Relaxed crystal structures

TlSbSe2 (C2/m), relaxed in r2SCAN+rVV10:
{"group": "C2/m", "cell": {"a": 11.991, "b": 4.093, "c": 9.21, "beta": 88.84}, "sites": [["Tl", "4i", 0.3885, 0, 0.8774], ["Sb", "4i", 0.3607, 0, 0.3669], ["Se", "4i", 0.1337, 0, 0.8384], ["Se", "4i", 0.1454, 0, 0.3932]]}

BiSb (R3m), relaxed in r2SCAN+rVV10:
{"group": "R3m", "cell": {"a": 4.436, "c": 11.683}, "sites": [["Bi", "3a", 0, 0, 0.234], ["Sb", "3a", 0, 0, 0.7673]]}

AgSb2Te4 (R-3m), relaxed in r2SCAN+rVV10:
{"group": "R-3m", "cell": {"a": 4.224, "c": 40.615}, "sites": [["Ag", "3a", 0, 0, 0], ["Sb", "6c", 0, 0, 0.4209], ["Te", "6c", 0, 0, 0.1304], ["Te", "6c", 0, 0, 0.2931]]}

CdSb2Te4 (R-3m), relaxed in r2SCAN+rVV10:
{"group": "R-3m", "cell": {"a": 4.317, "c": 40.891}, "sites": [["Cd", "3a", 0, 0, 0], ["Sb", "6c", 0, 0, 0.4231], ["Te", "6c", 0, 0, 0.1303], ["Te", "6c", 0, 0, 0.2921]]}

ThSb2Te (Cmcm), relaxed in r2SCAN+rVV10:
{"group": "Cmcm", "cell": {"a": 4.3, "b": 26.591, "c": 4.31}, "sites": [["Th", "4c", 0, 0.167, 0.25], ["Te", "4c", 0, 0.2934, 0.25], ["Sb", "4c", 0, 0.9319, 0.25], ["Sb", "4c", 0, 0.574, 0.25]]}

AuSbTe4 (P2/m), relaxed in r2SCAN+rVV10:
{"group": "P2/m", "cell": {"a": 7.821, "b": 4.141, "c": 5.72, "beta": 89.06}, "sites": [["Au", "1a", 0, 0, 0], ["Sb", "1e", 0.5, 0.5, 0], ["Te", "2m", 0.6411, 0, 0.3475], ["Te", "2n", 0.1435, 0.5, 0.2332]]}

TlGeSbTe3 (P3m1), relaxed in r2SCAN+rVV10:
{"group": "P3m1", "cell": {"a": 4.334, "c": 11.432}, "sites": [["Te", "1a", 0, 0, 0], ["Sb", "1b", "1/3", "2/3", 0.1538], ["Te", "1c", "2/3", "1/3", 0.3123], ["Tl", "1a", 0, 0, 0.5043], ["Te", "1b", "1/3", "2/3", 0.7068], ["Ge", "1c", "2/3", "1/3", 0.8326]]}

Ta2Sb (P4/nmm), relaxed in r2SCAN+rVV10:
{"group": "P4/nmm", "origin": 2, "cell": {"a": 3.449, "c": 10.568}, "sites": [["Ta", "2c", 0.25, 0.25, 0.0744], ["Ta", "2c", 0.25, 0.25, 0.7812], ["Sb", "2c", 0.25, 0.25, 0.3609]]}

Ba5Pt3Sb (P3m1), relaxed in r2SCAN+rVV10:
{"group": "P3m1", "cell": {"a": 5.14, "c": 14.043}, "sites": [["Ba", "1a", 0, 0, 0], ["Pt", "1c", "2/3", "1/3", 0.0802], ["Ba", "1b", "1/3", "2/3", 0.1844], ["Pt", "1c", "2/3", "1/3", 0.2726], ["Ba", "1a", 0, 0, 0.3855], ["Pt", "1c", "2/3", "1/3", 0.4627], ["Ba", "1b", "1/3", "2/3", 0.585], ["Sb", "1a", 0, 0, 0.7207], ["Ba", "1c", "2/3", "1/3", 0.8218]]}

Ba5Pt3Sb (R3m), relaxed in r2SCAN+rVV10:
{"group": "R3m", "cell": {"a": 5.021, "c": 46.359}, "sites": [["Ba", "3a", 0, 0, 0], ["Pt", "3a", 0, 0, 0.3611], ["Ba", "3a", 0, 0, 0.7254], ["Pt", "3a", 0, 0, 0.4194], ["Ba", "3a", 0, 0, 0.1207], ["Pt", "3a", 0, 0, 0.4774], ["Ba", "3a", 0, 0, 0.8503], ["Sb", "3a", 0, 0, 0.2251], ["Ba", "3a", 0, 0, 0.5939]]}

AgSb2Te4 (R3m), relaxed in r2SCAN+rVV10:
{"group": "R3m", "cell": {"a": 4.261, "c": 39.226}, "sites": [["Te", "3a", 0, 0, 0], ["Ag", "3a", 0, 0, 0.7007], ["Te", "3a", 0, 0, 0.4143], ["Sb", "3a", 0, 0, 0.1277], ["Te", "3a", 0, 0, 0.8423], ["Sb", "3a", 0, 0, 0.5637], ["Te", "3a", 0, 0, 0.2739]]}

AgGeSb2Te5 (P3m1), relaxed in r2SCAN+rVV10:
{"group": "P3m1", "cell": {"a": 4.215, "c": 17.127}, "sites": [["Te", "1a", 0, 0, 0], ["Ag", "1b", "1/3", "2/3", 0.0726], ["Te", "1c", "2/3", "1/3", 0.1897], ["Sb", "1a", 0, 0, 0.2949], ["Te", "1b", "1/3", "2/3", 0.4129], ["Sb", "1c", "2/3", "1/3", 0.5304], ["Te", "1a", 0, 0, 0.6334], ["Ge", "1b", "1/3", "2/3", 0.7605], ["Te", "1c", "2/3", "1/3", 0.8423]]}

AuSb2Te4 (R3m), relaxed in r2SCAN+rVV10:
{"group": "R3m", "cell": {"a": 4.251, "c": 39.945}, "sites": [["Te", "3a", 0, 0, 0], ["Au", "3a", 0, 0, 0.6943], ["Te", "3a", 0, 0, 0.4115], ["Sb", "3a", 0, 0, 0.1231], ["Te", "3a", 0, 0, 0.8394], ["Sb", "3a", 0, 0, 0.5572], ["Te", "3a", 0, 0, 0.2671]]}

LiSb2Te4 (R3m), relaxed in r2SCAN:
{"group": "R3m", "cell": {"a": 4.258, "c": 39.905}, "sites": [["Te", "3a", 0, 0, 0], ["Li", "3a", 0, 0, 0.7018], ["Te", "3a", 0, 0, 0.4177], ["Sb", "3a", 0, 0, 0.1305], ["Te", "3a", 0, 0, 0.8435], ["Sb", "3a", 0, 0, 0.5679], ["Te", "3a", 0, 0, 0.2772]]}

AgSb2Te4 (R3m), relaxed in r2SCAN+D4:
{"group": "R3m", "cell": {"a": 4.267, "c": 39.302}, "sites": [["Te", "3a", 0, 0, 0], ["Ag", "3a", 0, 0, 0.7004], ["Te", "3a", 0, 0, 0.4145], ["Sb", "3a", 0, 0, 0.1277], ["Te", "3a", 0, 0, 0.8422], ["Sb", "3a", 0, 0, 0.5634], ["Te", "3a", 0, 0, 0.2734]]}

AgBiSbTe4 (R3m), relaxed in r2SCAN+D4:
{"group": "R3m", "cell": {"a": 4.294, "c": 40.389}, "sites": [["Te", "3a", 0, 0, 0], ["Ag", "3a", 0, 0, 0.6965], ["Te", "3a", 0, 0, 0.4133], ["Sb", "3a", 0, 0, 0.1239], ["Te", "3a", 0, 0, 0.8379], ["Bi", "3a", 0, 0, 0.5594], ["Te", "3a", 0, 0, 0.2698]]}

AgGeSb2Te5 (P3m1), relaxed in r2SCAN+D4:
{"group": "P3m1", "cell": {"a": 4.241, "c": 16.677}, "sites": [["Te", "1a", 0, 0, 0], ["Ag", "1b", "1/3", "2/3", 0.0794], ["Te", "1c", "2/3", "1/3", 0.1942], ["Sb", "1a", 0, 0, 0.3033], ["Te", "1b", "1/3", "2/3", 0.4181], ["Ge", "1c", "2/3", "1/3", 0.5276], ["Te", "1a", 0, 0, 0.6213], ["Sb", "1b", "1/3", "2/3", 0.7537], ["Te", "1c", "2/3", "1/3", 0.8556]]}

AgSnSb2Te5 (P3m1), relaxed in r2SCAN+rVV10:
{"group": "P3m1", "cell": {"a": 4.292, "c": 16.871}, "sites": [["Te", "1a", 0, 0, 0], ["Ag", "1b", "1/3", "2/3", 0.0771], ["Te", "1c", "2/3", "1/3", 0.1908], ["Sn", "1a", 0, 0, 0.2923], ["Te", "1b", "1/3", "2/3", 0.4164], ["Sb", "1c", "2/3", "1/3", 0.5264], ["Te", "1a", 0, 0, 0.6345], ["Sb", "1b", "1/3", "2/3", 0.7655], ["Te", "1c", "2/3", "1/3", 0.865]]}
